Relaxed structures from a DFT study of a regular Zn-O bond near the interface of amorphous SiO2 on amorphous InGaZnO4

They can include metastable forms and reference structures, such as a clean host or a free molecule. Learned potentials proposed many of the starting structures, and made any amorphous part.

A reaction's end (FGa20HIn20O150Si35Zn20), relaxed in r2SCAN:
247
Lattice="11 0 0 0 11 0 0 0 26.3236" pbc="T T T"
O 4.774 10.301 0.044
Si 9.329 10.085 0.113
O 7.636 9.973 0.178
O 6.736 1.897 0.413
O 9.774 0.556 0.454
O 1.554 7.483 0.519
Zn 8.851 2.155 0.627
O 4.655 3.752 0.573
Zn 0.455 5.787 0.6
Ga 6.294 0.161 0.737
O 2.176 2.518 0.734
O 2.127 10.447 0.814
In 5.412 5.8 0.929
O 9.548 6.031 0.993
O 6.647 7.474 1.157
O 10.008 9.037 1.179
In 8.636 7.574 1.91
Ga 0.924 8.716 1.915
Zn 3.003 3.888 1.99
In 1.905 1.011 2.203
O 9.043 3.243 2.201
O 1.064 4.738 2.206
O 6.063 10.78 2.496
O 4.311 5.407 2.68
Zn 4.629 9.376 2.719
O 2.719 8.457 2.837
Ga 10.691 3.618 2.877
O 10.96 7.475 3.092
O 0.742 10.248 3.138
O 6.004 2.843 3.169
O 0.449 2.016 3.326
O 3.52 10.931 3.334
O 3.141 2.54 3.449
Zn 7.862 2.491 3.494
O 8.166 8.548 3.684
Ga 5.561 4.512 3.792
Zn 3.669 6.992 3.752
O 7.023 5.63 3.919
Zn 0.801 5.909 3.923
Zn 7.41 10.289 3.876
In 5.042 1.206 4.017
O 8.56 0.827 4.243
Ga 2.252 9.847 4.158
O 5.143 8.215 4.268
O 10.366 4.528 4.516
In 10.646 0.612 4.663
In 9.963 8.18 4.798
O 2.426 6.135 4.939
Zn 6.838 7.403 4.887
Ga 2.564 2.214 5.18
O 6.166 10.885 5.287
O 1.757 0.562 5.396
In 8.403 4.938 5.391
O 4.773 4.583 5.455
O 7.293 3.148 5.58
O 2.657 9.009 5.71
O 10.582 9.842 5.772
O 4.265 1.892 5.922
O 8.599 6.958 5.862
Zn 5.036 9.31 5.98
O 0.199 6.997 6.101
O 10.115 1.86 6.317
O 1.872 3.562 6.281
Zn 10.875 3.654 6.347
Ga 3.165 4.984 6.292
In 7.93 1.236 6.37
Ga 1.9 7.527 6.518
Ga 5.639 3.505 6.74
O 6.22 7.936 6.951
O 9.452 4.77 7.296
In 1.999 10.486 7.256
O 3.027 6.393 7.448
Ga 10.008 6.622 7.507
O 8.172 10.498 7.481
O 6.141 1.826 7.617
Zn 10.042 9.823 7.648
O 4.248 10.142 7.577
Ga 4.511 0.963 7.67
O 6.599 4.908 7.66
O 4.01 3.906 7.904
Ga 7.52 8.824 7.9
O 2.747 1.265 8.202
O 1.57 8.616 8.174
O 9.221 8.117 8.29
Zn 10.365 1.657 8.352
Ga 2.398 3.037 8.449
Zn 5.661 6.6 8.366
O 8.495 2.218 8.457
O 0.322 10.993 8.468
Ga 7.963 4.024 8.607
O 0.56 3.25 8.746
O 0.366 6.151 8.775
Ga 6.826 1.461 9.413
In 2.284 6.962 9.403
O 4.354 7.623 9.491
O 6.843 9.077 9.611
O 5.035 0.708 9.688
Ga 10.774 4.673 9.66
In 4.76 9.605 9.746
Zn 4.843 4.107 9.844
O 6.626 3.293 9.93
O 8.94 4.904 9.929
Zn 0.921 9.646 9.982
O 3.131 3.038 10.246
O 6.266 6.084 10.43
O 3.47 5.559 10.581
O 2.837 10.116 10.73
O 7.669 0.689 10.857
In 8.358 9.622 10.916
O 10.307 10.325 10.853
In 3.137 1.123 10.961
O 1.377 8.003 11.086
Ga 7.916 5.837 11.221
O 0.528 4.971 11.324
Ga 4.768 6.729 11.32
O 9.763 2.517 11.414
Zn 2.357 4.266 11.528
O 8.954 7.292 11.664
Ga 10.568 0.894 11.82
In 7.734 2.651 11.817
O 1.266 1.6 11.954
O 4.748 8.502 12.033
In 0.13 6.906 12.345
O 5.703 2.502 12.353
Zn 10.568 3.831 12.611
O 7.608 4.636 12.59
In 2.685 8.935 12.72
O 7.573 9.472 12.843
O 3.594 1.098 13.045
O 4.558 5.714 13.073
O 9.914 0.057 13.403
O 2.179 6.867 13.386
Si 5.094 1.527 13.535
O 2.442 4.166 13.458
Ga 5.742 9.193 13.521
Zn 8.499 7.881 13.554
O 5.92 0.127 13.659
Zn 7.9 0.202 13.737
O 10.252 5.491 13.652
O 10.399 8.392 13.688
O 1.359 10.171 13.745
In 5.944 4.208 13.889
Si 3.105 5.622 13.89
In 1.894 2.024 13.981
O 8.205 2.1 14.011
O 10.848 2.677 14.138
Si 10.825 9.889 14.135
O 6.593 7.715 14.349
O 4.061 9.218 14.506
O 5.07 2.524 14.78
Si 9.458 2.541 14.973
Si 9.732 5.456 15.182
O 8.606 6.635 15.348
O 9.088 4.022 15.539
O 6.332 5.274 15.539
O 3.401 5.647 15.482
Si 6.954 6.72 15.593
O 10.373 10.029 15.701
O 2.102 2.056 15.963
Si 4.03 9.702 16.072
O 9.713 1.54 16.212
O 10.981 5.734 16.161
O 5.371 10.579 16.28
O 2.724 10.552 16.477
O 7.89 10.765 16.458
Si 9.496 10.996 16.652
Si 3.575 5.122 17.009
O 6.573 7.425 16.987
Si 2.464 1.034 17.125
O 4.381 3.748 17.072
O 4.15 8.475 17.105
Si 6.506 0.183 17.234
O 6.309 1.786 17.373
O 2.07 4.965 17.625
Si 0.557 5.516 17.638
F 9.131 8.089 17.844
Si 4.966 2.53 17.927
Si 5.215 7.518 17.857
O 3.789 1.422 17.997
O 4.417 6.124 17.97
H 10.032 7.877 17.987
O 1.268 0.974 18.214
O 9.936 10.782 18.181
O 0.552 7.021 18.3
O 10.579 4.568 18.515
O 6.462 10.552 18.727
Si 10.924 0.732 19.044
O 10.068 2.083 19.301
O 5.715 8.088 19.301
O 5.37 3.089 19.405
O 2.621 8.111 19.614
Si 1.182 7.386 19.745
Si 10.336 3.589 19.78
Si 5.875 9.606 19.889
O 4.354 9.977 20.342
O 3.128 3.978 20.42
O 0.293 0.041 20.451
O 0.183 8.401 20.506
O 1.368 6.017 20.558
O 0.655 3.518 20.699
Si 4.713 3.841 20.657
O 9.116 4.13 20.723
O 5.25 5.362 20.86
Si 3.35 8.838 20.878
Si 1.795 4.561 21.092
O 6.738 9.755 21.242
Si 0.619 9.74 21.332
O 2.189 9.589 21.716
O 4.066 7.668 21.76
O 4.976 3.008 22.018
Si 5.028 6.404 22.074
Si 8.831 3.963 22.307
O 6.503 6.943 22.412
O 7.549 3.025 22.555
O 1.953 4.716 22.685
O 10.831 9.829 22.716
Si 6.755 10.35 22.769
O 6.075 0.818 22.855
O 8.918 8.033 22.862
Si 6.112 2.416 22.997
O 10.169 3.415 23.025
O 8.55 5.402 23.066
O 8.333 10.598 23.097
Si 7.862 6.883 23.24
O 4.398 5.566 23.342
Si 9.443 9.478 23.417
O 6.093 9.348 23.829
Si 2.942 5.065 23.899
O 5.771 2.862 24.522
Si 10.585 3.43 24.597
O 2.373 6.354 24.716
O 0.758 2.346 24.831
O 2.983 3.704 24.794
O 7.576 6.933 24.845
O 9.715 9.438 25
O 3.014 0.931 25.129
O 2.842 9.089 25.081
O 10.921 4.924 25.184
O 9.152 3.161 25.35
Si 2.267 2.375 25.44
In 8.713 5.264 25.632
In 6.184 8.462 25.647
Si 2.757 7.577 25.712
Si 3.17 10.481 25.897
Si 5.954 3.208 26.091
O 4.309 7.28 26.195
O 6.882 4.55 26.3

A reaction's end (FGa20HIn20O150Si35Zn20), relaxed in r2SCAN:
247
Lattice="11 0 0 0 11 0 0 0 26.3236" pbc="T T T"
Si 9.32 10.085 0.119
O 4.726 10.279 0.116
O 7.628 9.972 0.181
O 6.715 1.887 0.394
O 9.765 0.551 0.484
O 1.552 7.462 0.522
Zn 8.824 2.141 0.628
O 4.64 3.752 0.565
Zn 0.471 5.769 0.587
Ga 6.273 0.153 0.729
O 2.154 2.499 0.722
O 2.056 10.42 0.798
In 5.421 5.787 0.953
O 9.571 5.995 1.029
O 6.691 7.437 1.156
O 10.005 9.023 1.165
In 8.673 7.552 1.941
Ga 0.904 8.729 1.894
Zn 2.988 3.88 1.972
In 1.853 1.006 2.186
O 9.017 3.242 2.191
O 1.056 4.731 2.205
O 6.049 10.803 2.492
O 4.286 5.406 2.676
Zn 4.587 9.4 2.657
O 2.663 8.466 2.824
Ga 10.661 3.631 2.87
O 10.918 7.487 3.092
O 0.701 10.263 3.128
O 5.982 2.86 3.156
O 0.425 2.034 3.329
O 3.479 10.935 3.291
O 3.12 2.539 3.423
Zn 7.836 2.5 3.49
Zn 3.632 7.003 3.721
O 8.155 8.568 3.683
Ga 5.539 4.522 3.793
O 7.003 5.643 3.902
Zn 0.774 5.92 3.904
Zn 7.369 10.297 3.887
In 5.001 1.216 3.978
Ga 2.217 9.86 4.145
O 8.532 0.835 4.245
O 5.107 8.23 4.189
O 10.327 4.553 4.501
In 10.62 0.616 4.654
Zn 6.795 7.42 4.839
In 9.944 8.197 4.814
O 2.395 6.156 4.924
Ga 2.527 2.23 5.151
O 6.094 10.89 5.262
O 1.747 0.567 5.364
In 8.373 4.975 5.396
O 4.748 4.618 5.451
O 7.266 3.178 5.565
O 2.648 9.01 5.689
O 10.659 9.836 5.769
O 4.238 1.927 5.884
O 8.562 6.996 5.869
Zn 4.963 9.31 5.918
O 0.173 7 6.115
O 1.835 3.581 6.239
O 10.11 1.874 6.303
Zn 10.846 3.675 6.328
Ga 3.124 4.99 6.272
In 7.918 1.276 6.36
Ga 1.879 7.536 6.504
Ga 5.605 3.522 6.722
O 6.156 7.916 6.853
In 1.941 10.493 7.228
O 9.43 4.795 7.292
O 8.187 10.452 7.304
O 2.981 6.386 7.439
Ga 9.999 6.633 7.532
O 4.206 10.149 7.537
Ga 4.462 0.97 7.602
O 6.095 1.833 7.583
O 6.575 4.924 7.646
Zn 10.033 9.822 7.623
Ga 7.492 8.806 7.747
O 3.972 3.905 7.893
O 2.704 1.273 8.133
O 1.557 8.622 8.171
Zn 10.334 1.672 8.345
Zn 5.656 6.604 8.336
O 9.181 8.134 8.284
O 8.454 2.235 8.4
O 0.282 0.001 8.467
Ga 2.372 3.027 8.455
Ga 7.937 4.036 8.6
O 0.538 3.258 8.735
O 0.341 6.165 8.81
Ga 6.723 1.523 9.378
In 2.281 6.959 9.399
O 6.784 9.127 9.429
O 4.358 7.599 9.459
O 4.971 0.722 9.659
Ga 10.767 4.669 9.674
In 4.711 9.604 9.659
Zn 4.801 4.102 9.82
O 6.582 3.325 9.92
O 8.938 4.835 9.944
Zn 0.92 9.628 9.977
O 3.1 3.01 10.247
O 6.316 6.121 10.456
O 3.478 5.54 10.573
O 7.655 0.727 10.718
In 8.32 9.721 10.67
O 2.823 10.104 10.698
O 10.301 10.286 10.856
In 3.162 1.101 10.997
O 1.385 7.974 11.094
O 0.522 4.922 11.348
Ga 7.938 5.774 11.257
Ga 4.787 6.705 11.306
O 9.779 2.42 11.45
Zn 2.361 4.252 11.535
O 9.063 7.168 11.647
In 7.753 2.545 11.85
Ga 10.603 0.813 11.883
O 1.292 1.541 12.004
O 4.679 8.451 12.022
O 5.721 2.424 12.349
In 0.134 6.864 12.358
O 7.419 9.436 12.478
Zn 10.56 3.769 12.612
O 7.63 4.535 12.593
In 2.691 8.889 12.719
O 3.627 1.037 13.078
O 4.567 5.652 13.063
Zn 8.5 8.065 13.322
O 2.186 6.821 13.391
Ga 5.779 9.138 13.433
O 9.958 10.95 13.441
O 2.451 4.136 13.468
Si 5.14 1.458 13.554
O 5.974 0.072 13.686
O 10.214 5.441 13.683
O 10.432 8.291 13.789
O 1.393 10.079 13.782
Zn 7.951 10.992 13.85
In 5.946 4.159 13.863
Si 3.122 5.588 13.889
In 1.933 2.009 14.006
O 8.242 1.966 14.055
O 6.635 7.49 14.088
O 10.864 2.646 14.156
Si 10.865 9.804 14.214
O 4.193 9.19 14.539
O 5.103 2.485 14.782
F 8.161 9.327 14.924
Si 9.483 2.449 14.998
Si 9.822 5.324 15.22
O 6.501 5.209 15.502
O 3.455 5.655 15.476
Si 6.891 6.721 15.479
O 9.1 3.947 15.578
O 8.69 6.619 15.608
H 9.123 7.474 15.805
O 10.517 10.006 15.802
O 2.149 2.188 15.981
Si 4.15 9.786 16.064
O 0.055 5.666 16.172
O 9.819 1.493 16.252
O 5.523 10.597 16.349
O 2.858 10.703 16.36
O 6.502 7.523 16.811
Si 9.631 10.966 16.769
O 8.031 10.812 16.882
Si 3.626 5.161 17.013
Si 2.562 1.132 17.099
O 4.489 3.824 17.066
O 4.123 8.597 17.161
Si 6.573 0.256 17.378
O 6.399 1.869 17.401
O 2.138 4.977 17.65
Si 0.612 5.49 17.677
Si 5.216 7.614 17.816
Si 5.052 2.603 17.933
O 4.461 6.201 17.941
O 3.881 1.497 17.979
O 1.405 1.039 18.221
O 0.534 6.982 18.314
O 10.19 10.687 18.255
O 10.646 4.493 18.508
O 6.342 10.722 18.892
Si 0.107 0.716 19.09
O 5.806 8.158 19.232
O 10.166 2.016 19.336
O 5.403 3.147 19.425
O 2.579 8.052 19.663
Si 10.406 3.533 19.793
Si 1.104 7.387 19.762
Si 5.829 9.635 19.948
O 3.177 4.16 20.42
O 4.296 9.898 20.41
O 0.541 0.072 20.499
O 0.137 8.45 20.503
O 1.235 6.034 20.629
O 0.73 3.493 20.712
Si 4.743 3.881 20.678
O 9.159 4.073 20.698
O 5.4 5.343 20.933
Si 3.317 8.739 20.939
Si 1.8 4.608 21.113
O 6.689 9.719 21.308
Si 0.65 9.732 21.373
O 4.072 7.57 21.774
O 2.175 9.436 21.843
O 4.929 2.989 22.016
Si 5.081 6.368 22.138
Si 8.828 3.945 22.277
O 7.519 3.038 22.519
O 6.509 6.993 22.509
O 1.973 4.723 22.705
O 10.793 9.906 22.705
Si 6.716 10.349 22.817
O 6.049 0.824 22.863
O 8.944 8.045 22.864
Si 6.089 2.422 22.986
O 10.149 3.384 23.018
O 8.568 5.403 22.998
O 8.293 10.598 23.137
Si 7.913 6.876 23.252
O 4.437 5.515 23.387
Si 9.431 9.501 23.425
Si 2.968 5.028 23.923
O 6.041 9.384 23.903
O 5.765 2.878 24.51
Si 10.57 3.406 24.588
O 0.741 2.319 24.817
O 2.985 3.652 24.787
O 2.405 6.308 24.756
O 7.66 6.919 24.863
O 9.721 9.456 25.003
O 2.995 0.892 25.132
O 2.841 9.056 25.09
O 10.912 4.899 25.179
O 9.139 3.141 25.346
Si 2.248 2.338 25.43
In 8.723 5.237 25.677
Si 2.77 7.551 25.733
In 6.22 8.424 25.667
Si 3.139 10.448 25.912
Si 5.939 3.205 26.084
O 4.324 7.276 26.227
O 6.875 4.54 26.305

A reaction's end (FGa20HIn20O150Si35Zn20), relaxed in HSE06:
247
Lattice="11 0 0 0 11 0 0 0 26.3236" pbc="T T T"
Si 9.319 10.079 0.09
O 7.629 9.966 0.173
O 9.76 0.551 0.404
O 6.726 1.898 0.413
O 1.557 7.498 0.52
Zn 8.851 2.154 0.592
O 4.658 3.759 0.559
Zn 0.435 5.808 0.598
Ga 6.284 0.158 0.718
O 2.183 2.509 0.725
O 2.169 10.467 0.814
In 5.396 5.798 0.911
O 9.527 6.055 0.985
O 6.645 7.457 1.111
O 9.999 9.045 1.165
In 8.613 7.606 1.867
Ga 0.929 8.711 1.926
Zn 2.995 3.88 1.987
In 1.912 1.01 2.199
O 9.049 3.224 2.182
O 1.045 4.732 2.196
O 6.043 10.774 2.475
O 4.318 5.406 2.671
Zn 4.612 9.384 2.746
O 2.719 8.463 2.848
Ga 10.687 3.604 2.868
O 10.972 7.479 3.091
O 0.749 10.252 3.115
O 5.986 2.83 3.194
O 0.434 1.997 3.302
O 3.117 2.532 3.444
O 3.509 10.936 3.36
Zn 7.851 2.492 3.466
O 8.161 8.551 3.647
Ga 5.544 4.503 3.798
Zn 3.659 6.988 3.758
O 7.008 5.603 3.924
Zn 0.795 5.899 3.912
Zn 7.408 10.3 3.854
In 5.032 1.198 4.024
O 8.548 0.841 4.239
Ga 2.232 9.852 4.165
O 5.136 8.208 4.28
O 10.354 4.516 4.502
In 10.63 0.619 4.649
In 9.946 8.163 4.772
O 2.414 6.131 4.942
Zn 6.838 7.393 4.853
Ga 2.55 2.198 5.176
O 6.162 10.884 5.269
O 1.727 0.555 5.396
In 8.406 4.939 5.375
O 4.752 4.571 5.459
O 7.29 3.166 5.595
O 2.619 9.011 5.715
O 10.539 9.839 5.712
O 8.584 6.953 5.818
O 4.245 1.873 5.906
Zn 5.059 9.312 5.988
O 0.182 7.013 6.102
O 10.1 1.859 6.306
O 1.859 3.556 6.259
Zn 10.863 3.652 6.339
Ga 3.143 4.974 6.294
In 7.924 1.255 6.36
Ga 1.883 7.525 6.523
Ga 5.639 3.524 6.745
O 6.231 7.955 6.976
O 9.44 4.789 7.284
In 1.991 10.483 7.256
O 2.986 6.377 7.453
Ga 10.008 6.625 7.507
O 8.171 10.518 7.456
O 6.118 1.838 7.605
Zn 10.035 9.825 7.591
O 4.239 10.152 7.568
Ga 4.491 0.973 7.651
O 6.578 4.911 7.683
O 3.982 3.888 7.9
Ga 7.524 8.857 7.905
O 2.729 1.261 8.172
O 1.576 8.62 8.182
Zn 10.349 1.653 8.342
O 9.214 8.125 8.253
O 8.473 2.231 8.445
Zn 5.696 6.63 8.397
O 0.304 10.979 8.449
Ga 2.38 3.019 8.456
Ga 7.955 4.031 8.603
O 0.547 3.256 8.738
O 0.358 6.161 8.783
Ga 6.791 1.492 9.401
In 2.284 6.971 9.404
O 4.346 7.641 9.502
O 6.843 9.13 9.609
O 5.013 0.717 9.676
Ga 10.774 4.681 9.659
In 4.742 9.622 9.717
Zn 4.814 4.088 9.824
O 6.609 3.309 9.931
O 8.941 4.889 9.925
Zn 0.906 9.645 9.99
O 3.104 3.017 10.25
O 6.294 6.14 10.435
O 3.489 5.559 10.568
O 2.844 10.124 10.742
O 7.649 0.73 10.831
In 8.333 9.71 10.914
O 10.294 10.353 10.861
In 3.142 1.121 11.004
O 1.379 7.994 11.094
Ga 7.93 5.832 11.22
O 0.525 4.968 11.324
Ga 4.777 6.735 11.316
O 9.767 2.5 11.448
Zn 2.36 4.284 11.521
O 8.984 7.257 11.68
In 7.741 2.648 11.817
Ga 10.585 0.892 11.868
O 1.282 1.584 11.999
O 4.739 8.491 12.056
O 5.726 2.495 12.361
In 0.125 6.903 12.351
Zn 10.567 3.833 12.624
O 7.605 4.623 12.574
In 2.69 8.911 12.726
O 7.572 9.489 12.826
O 3.611 1.13 13.069
O 4.567 5.705 13.069
O 9.929 0.036 13.431
O 2.194 6.856 13.383
Si 5.119 1.535 13.547
O 2.459 4.169 13.453
Zn 8.504 7.891 13.53
Ga 5.748 9.193 13.524
O 5.928 0.13 13.678
O 10.267 5.487 13.671
O 10.4 8.377 13.703
Zn 7.909 0.194 13.796
O 1.367 10.12 13.755
In 5.961 4.218 13.884
Si 3.121 5.62 13.89
In 1.92 2.066 14.003
O 8.235 2.094 14.017
O 10.868 2.678 14.15
Si 10.837 9.865 14.154
O 6.637 7.735 14.358
O 4.082 9.22 14.518
O 5.11 2.542 14.78
Si 9.479 2.539 14.982
Si 9.749 5.452 15.198
O 8.63 6.63 15.377
O 6.35 5.292 15.518
O 3.414 5.637 15.48
O 9.109 4.016 15.55
Si 6.983 6.727 15.596
O 10.376 10.012 15.717
O 2.11 2.037 15.977
Si 4.05 9.7 16.079
O 9.738 1.534 16.214
O 10.998 5.727 16.174
O 5.388 10.578 16.296
O 2.747 10.546 16.488
O 7.902 10.783 16.462
Si 9.511 10.997 16.658
Si 3.591 5.125 17.008
O 6.588 7.425 16.985
Si 2.477 1.02 17.138
O 4.388 3.748 17.079
O 4.17 8.473 17.107
Si 6.519 0.189 17.247
O 6.312 1.787 17.389
O 2.088 4.979 17.627
Si 0.572 5.512 17.649
Si 4.968 2.531 17.937
Si 5.235 7.517 17.854
O 3.794 1.424 18.007
O 4.437 6.126 17.96
H 9.977 7.804 18.14
F 9.072 8.012 18.074
O 1.284 0.943 18.226
O 9.944 10.774 18.184
O 0.547 7.01 18.322
O 10.603 4.55 18.515
O 6.482 10.553 18.732
Si 10.938 0.712 19.05
O 10.094 2.069 19.301
O 5.731 8.09 19.294
O 5.368 3.089 19.412
O 2.622 8.115 19.614
Si 10.347 3.575 19.778
Si 1.196 7.375 19.756
Si 5.888 9.604 19.885
O 4.367 9.971 20.333
O 0.293 0.017 20.456
O 3.126 3.943 20.456
O 0.202 8.378 20.533
O 1.404 6.005 20.553
O 0.653 3.519 20.711
Si 4.714 3.829 20.669
O 9.115 4.106 20.704
O 5.233 5.354 20.861
Si 3.359 8.84 20.871
Si 1.798 4.55 21.105
O 6.745 9.76 21.236
Si 0.633 9.726 21.341
O 2.205 9.595 21.713
O 4.07 7.669 21.75
O 4.998 2.998 22.021
Si 5.02 6.402 22.069
Si 8.834 3.959 22.288
O 6.494 6.934 22.405
O 7.564 3.014 22.552
O 1.938 4.726 22.695
O 10.848 9.81 22.727
O 8.915 8.027 22.837
Si 6.776 10.348 22.759
O 6.096 0.813 22.864
Si 6.131 2.409 22.999
O 10.171 3.426 23.016
O 8.549 5.402 23.02
O 8.355 10.594 23.072
Si 7.864 6.875 23.212
O 4.38 5.575 23.335
Si 9.447 9.463 23.402
O 6.125 9.342 23.817
Si 2.932 5.075 23.902
O 5.789 2.86 24.519
Si 10.578 3.458 24.586
O 2.37 6.362 24.724
O 0.747 2.377 24.836
O 2.976 3.714 24.793
O 7.584 6.919 24.816
O 9.693 9.411 24.987
O 2.993 0.939 25.102
O 2.834 9.098 25.075
O 10.898 4.949 25.175
O 9.147 3.19 25.336
Si 2.259 2.382 25.431
In 8.702 5.276 25.634
In 6.189 8.455 25.621
Si 2.755 7.591 25.709
Si 3.176 10.496 25.875
Si 5.958 3.211 26.087
O 4.306 7.289 26.186
O 6.877 4.555 26.299
O 4.784 10.32 26.31

A reaction's end (FGa20HIn20O150Si35Zn20), relaxed in HSE06:
247
Lattice="11 0 0 0 11 0 0 0 26.3236" pbc="T T T"
O 4.729 10.31 0.049
Si 9.305 10.08 0.097
O 7.616 9.967 0.179
O 9.748 0.549 0.424
O 6.7 1.891 0.397
O 4.635 3.761 0.55
O 1.554 7.479 0.524
Zn 8.821 2.143 0.59
Zn 0.448 5.794 0.583
Ga 6.255 0.153 0.71
O 2.151 2.49 0.711
O 2.09 10.436 0.798
In 5.399 5.79 0.933
O 9.548 6.023 1.026
O 6.687 7.422 1.11
O 9.994 9.037 1.155
In 8.649 7.587 1.903
Ga 0.91 8.731 1.902
Zn 2.981 3.87 1.965
In 1.863 1.004 2.182
O 9.025 3.224 2.171
O 1.038 4.728 2.19
O 6.026 10.794 2.471
O 4.295 5.406 2.668
Zn 4.574 9.404 2.697
O 2.668 8.473 2.836
Ga 10.661 3.618 2.857
O 10.931 7.495 3.087
O 0.709 10.268 3.108
O 5.966 2.848 3.182
O 0.413 2.016 3.306
O 3.469 10.941 3.319
O 3.099 2.531 3.417
Zn 7.828 2.503 3.463
Zn 3.624 6.998 3.728
O 8.15 8.573 3.651
Ga 5.526 4.514 3.798
O 6.989 5.62 3.91
Zn 0.772 5.913 3.887
Zn 7.369 10.311 3.863
In 4.994 1.208 3.985
O 8.521 0.851 4.245
O 5.103 8.217 4.21
Ga 2.198 9.865 4.153
O 10.321 4.542 4.484
In 10.607 0.624 4.64
Zn 6.801 7.41 4.823
In 9.93 8.182 4.786
O 2.384 6.153 4.928
Ga 2.516 2.215 5.146
O 6.093 10.888 5.245
O 1.717 0.562 5.369
In 8.383 4.973 5.375
O 4.729 4.604 5.455
O 7.267 3.197 5.581
O 2.612 9.016 5.697
O 10.601 9.839 5.713
O 8.556 6.985 5.821
O 4.219 1.906 5.868
Zn 4.987 9.313 5.926
O 0.159 7.022 6.115
O 1.827 3.575 6.215
O 10.098 1.877 6.29
Zn 10.841 3.676 6.317
Ga 3.106 4.981 6.274
In 7.918 1.298 6.355
Ga 1.866 7.535 6.509
Ga 5.612 3.545 6.73
O 6.178 7.938 6.882
In 1.94 10.493 7.23
O 9.424 4.813 7.279
O 8.178 10.492 7.32
O 2.944 6.373 7.444
Ga 10 6.638 7.528
O 4.202 10.162 7.527
Ga 4.45 0.983 7.582
O 6.078 1.851 7.574
Zn 10.025 9.831 7.575
O 6.561 4.929 7.671
Ga 7.496 8.847 7.764
O 3.949 3.89 7.889
O 2.695 1.271 8.114
O 9.177 8.142 8.243
O 1.569 8.629 8.181
Zn 10.327 1.674 8.331
O 8.441 2.249 8.391
Zn 5.697 6.636 8.37
O 0.271 10.993 8.445
Ga 2.362 3.012 8.467
Ga 7.933 4.042 8.598
O 0.535 3.265 8.731
O 0.336 6.177 8.815
Ga 6.699 1.55 9.371
In 2.285 6.968 9.399
O 6.785 9.168 9.443
O 4.355 7.617 9.471
O 4.96 0.729 9.649
In 4.697 9.62 9.628
Ga 10.77 4.679 9.67
Zn 4.78 4.087 9.802
O 6.571 3.34 9.918
O 8.942 4.825 9.939
Zn 0.908 9.623 9.982
O 3.084 2.991 10.255
O 6.339 6.166 10.461
O 3.495 5.543 10.565
O 7.637 0.767 10.708
In 8.294 9.793 10.69
O 2.834 10.108 10.701
O 10.283 10.308 10.849
In 3.168 1.093 11.024
O 1.39 7.962 11.104
O 0.527 4.916 11.345
Ga 7.949 5.766 11.255
Ga 4.796 6.71 11.305
O 9.787 2.4 11.481
Zn 2.372 4.267 11.533
O 9.087 7.128 11.676
Ga 10.619 0.802 11.916
In 7.768 2.545 11.858
O 1.309 1.516 12.039
O 4.674 8.432 12.053
O 5.75 2.42 12.358
In 0.14 6.851 12.367
O 7.429 9.434 12.49
Zn 10.576 3.759 12.62
O 7.627 4.525 12.582
In 2.695 8.858 12.723
O 3.649 1.066 13.088
O 4.579 5.635 13.063
Zn 8.515 8.06 13.32
O 2.202 6.802 13.389
Ga 5.787 9.131 13.444
O 2.47 4.13 13.468
O 9.982 10.921 13.457
Si 5.167 1.462 13.56
O 5.986 0.071 13.691
O 10.237 5.422 13.698
O 10.445 8.27 13.801
O 1.41 10.03 13.791
In 5.962 4.162 13.862
Si 3.14 5.577 13.893
Zn 7.963 10.985 13.897
In 1.959 2.026 14.023
O 8.28 1.953 14.064
O 6.654 7.493 14.109
O 10.893 2.64 14.167
Si 10.883 9.777 14.23
O 4.218 9.191 14.555
O 5.141 2.492 14.781
F 8.19 9.312 14.939
Si 9.516 2.437 15.008
Si 9.843 5.309 15.23
O 6.527 5.204 15.491
O 3.47 5.64 15.478
Si 6.921 6.711 15.488
O 9.13 3.93 15.592
O 8.713 6.602 15.611
H 9.148 7.451 15.81
O 10.537 9.989 15.816
O 2.16 2.141 15.995
Si 4.177 9.773 16.078
O 0.068 5.666 16.181
O 9.858 1.478 16.253
O 5.538 10.601 16.364
O 2.88 10.671 16.391
O 6.543 7.495 16.83
Si 9.648 10.957 16.77
O 8.044 10.839 16.862
Si 3.639 5.157 17.016
Si 2.574 1.097 17.119
O 4.484 3.811 17.077
O 4.169 8.579 17.163
Si 6.59 0.259 17.386
O 6.4 1.867 17.427
O 2.151 4.993 17.652
Si 0.624 5.497 17.684
Si 5.252 7.595 17.821
Si 5.048 2.596 17.948
O 4.486 6.19 17.936
O 3.885 1.486 17.995
O 1.422 0.988 18.242
O 0.536 6.987 18.318
O 10.186 10.679 18.262
O 10.661 4.498 18.511
O 6.383 10.702 18.891
Si 0.108 0.701 19.095
O 5.835 8.144 19.236
O 10.189 2.016 19.312
O 5.392 3.145 19.436
O 2.579 8.063 19.655
Si 10.408 3.529 19.782
Si 1.113 7.388 19.761
Si 5.852 9.623 19.942
O 3.163 4.126 20.45
O 4.317 9.889 20.387
O 0.505 0.07 20.518
O 0.15 8.444 20.513
O 1.257 6.033 20.614
O 0.714 3.501 20.721
Si 4.732 3.869 20.692
O 9.146 4.047 20.672
O 5.371 5.338 20.933
Si 3.325 8.749 20.923
Si 1.79 4.606 21.122
O 6.702 9.721 21.302
Si 0.657 9.728 21.38
O 4.064 7.577 21.762
O 2.192 9.462 21.822
O 4.938 2.978 22.023
Si 5.06 6.37 22.13
Si 8.82 3.945 22.252
O 7.522 3.034 22.513
O 6.488 6.986 22.502
O 1.945 4.744 22.711
O 10.818 9.867 22.726
O 8.928 8.044 22.835
Si 6.742 10.351 22.805
O 6.07 0.82 22.869
O 8.557 5.411 22.933
Si 6.1 2.417 22.988
O 10.14 3.403 23.006
O 8.322 10.601 23.105
Si 7.904 6.869 23.219
O 4.408 5.526 23.377
Si 9.433 9.484 23.41
Si 2.946 5.041 23.923
O 6.084 9.381 23.89
O 5.777 2.876 24.509
Si 10.55 3.441 24.574
O 0.717 2.355 24.821
O 2.965 3.663 24.781
O 2.395 6.317 24.766
O 7.659 6.9 24.83
O 9.686 9.423 24.991
O 2.956 0.902 25.101
O 2.828 9.067 25.081
O 10.879 4.93 25.168
O 9.122 3.177 25.33
Si 2.227 2.347 25.42
In 6.226 8.419 25.642
In 8.704 5.253 25.686
Si 2.764 7.568 25.729
Si 3.137 10.466 25.887
Si 5.935 3.21 26.08
O 4.318 7.288 26.214
O 6.863 4.546 26.308
